Relaxed crystal structures

PrCdSb2 (P4/nmm), relaxed in r2SCAN+rVV10:
{"group": "P4/nmm", "origin": 2, "cell": {"a": 4.417, "c": 11.167}, "sites": [["Pr", "2c", 0.25, 0.25, 0.2181], ["Cd", "2b", 0.75, 0.25, 0.5], ["Sb", "2a", 0.75, 0.25, 0], ["Sb", "2c", 0.25, 0.25, 0.6866]]}

LiPrSb2 (P4/nmm), relaxed in r2SCAN+rVV10:
{"group": "P4/nmm", "origin": 2, "cell": {"a": 4.318, "c": 11.107}, "sites": [["Pr", "2c", 0.25, 0.25, 0.2353], ["Li", "2b", 0.75, 0.25, 0.5], ["Sb", "2a", 0.75, 0.25, 0], ["Sb", "2c", 0.25, 0.25, 0.66]]}

PrZrSb (I4/mmm), relaxed in r2SCAN+rVV10:
{"group": "I4/mmm", "cell": {"a": 4.342, "c": 17.302}, "sites": [["Zr", "4c", 0, 0.5, 0], ["Pr", "4e", 0, 0, 0.3217], ["Sb", "4e", 0, 0, 0.1244]]}

PrZnSb2 (P4/nmm), relaxed in r2SCAN+rVV10:
{"group": "P4/nmm", "origin": 2, "cell": {"a": 4.457, "c": 10.364}, "sites": [["Pr", "2c", 0.25, 0.25, 0.2302], ["Zn", "2b", 0.75, 0.25, 0.5], ["Sb", "2a", 0.75, 0.25, 0], ["Sb", "2c", 0.25, 0.25, 0.6577]]}

Pr2InSb4 (P-4m2), relaxed in r2SCAN+rVV10:
{"group": "P-4m2", "cell": {"a": 4.373, "c": 11.014}, "sites": [["Pr", "2g", 0, 0.5, 0.2244], ["In", "1d", 0, 0, 0.5], ["Sb", "1a", 0, 0, 0], ["Sb", "1b", 0.5, 0.5, 0], ["Sb", "2g", 0, 0.5, 0.6704]]}

Pr3Zr2Sb3 (P4/mmm), relaxed in r2SCAN+rVV10:
{"group": "P4/mmm", "cell": {"a": 4.403, "c": 12.023}, "sites": [["Zr", "2f", 0, 0.5, 0], ["Sb", "2g", 0, 0, 0.1829], ["Pr", "2h", 0.5, 0.5, 0.245], ["Pr", "1b", 0, 0, 0.5], ["Sb", "1d", 0.5, 0.5, 0.5]]}

Pr2TlSb4 (P-4m2), relaxed in r2SCAN+rVV10:
{"group": "P-4m2", "cell": {"a": 4.355, "c": 11.408}, "sites": [["Pr", "2g", 0, 0.5, 0.2222], ["Tl", "1d", 0, 0, 0.5], ["Sb", "1a", 0, 0, 0], ["Sb", "1b", 0.5, 0.5, 0], ["Sb", "2g", 0, 0.5, 0.684]]}

Pr2AlSb4 (P-4m2), relaxed in r2SCAN+rVV10:
{"group": "P-4m2", "cell": {"a": 4.35, "c": 10.625}, "sites": [["Pr", "2g", 0, 0.5, 0.2336], ["Al", "1d", 0, 0, 0.5], ["Sb", "1a", 0, 0, 0], ["Sb", "1b", 0.5, 0.5, 0], ["Sb", "2g", 0, 0.5, 0.6522]]}

Pr2InSb4 (P-4m2), relaxed in PBEsol:
{"group": "P-4m2", "cell": {"a": 4.347, "c": 10.826}, "sites": [["Pr", "2g", 0, 0.5, 0.227], ["In", "1d", 0, 0, 0.5], ["Sb", "1a", 0, 0, 0], ["Sb", "1b", 0.5, 0.5, 0], ["Sb", "2g", 0, 0.5, 0.6761]]}

Pr2PdSb4 (P-4m2), relaxed in PBEsol:
{"group": "P-4m2", "cell": {"a": 4.418, "c": 9.64}, "sites": [["Pr", "2g", 0, 0.5, 0.2617], ["Pd", "1d", 0, 0, 0.5], ["Sb", "1a", 0, 0, 0], ["Sb", "1b", 0.5, 0.5, 0], ["Sb", "2g", 0, 0.5, 0.6419]]}

Pr2AuSb4 (P-4m2), relaxed in PBEsol:
{"group": "P-4m2", "cell": {"a": 4.429, "c": 9.756}, "sites": [["Pr", "2g", 0, 0.5, 0.2581], ["Au", "1d", 0, 0, 0.5], ["Sb", "1a", 0, 0, 0], ["Sb", "1b", 0.5, 0.5, 0], ["Sb", "2g", 0, 0.5, 0.6578]]}

Pr2CuSb4 (P-4m2), relaxed in PBEsol:
{"group": "P-4m2", "cell": {"a": 4.358, "c": 9.616}, "sites": [["Pr", "2g", 0, 0.5, 0.2636], ["Cu", "1d", 0, 0, 0.5], ["Sb", "1a", 0, 0, 0], ["Sb", "1b", 0.5, 0.5, 0], ["Sb", "2g", 0, 0.5, 0.6366]]}

Pr2CuSb4 (P-4m2), relaxed in r2SCAN+rVV10:
{"group": "P-4m2", "cell": {"a": 4.383, "c": 9.799}, "sites": [["Pr", "2g", 0, 0.5, 0.2636], ["Cu", "1d", 0, 0, 0.5], ["Sb", "1a", 0, 0, 0], ["Sb", "1b", 0.5, 0.5, 0], ["Sb", "2g", 0, 0.5, 0.633]]}
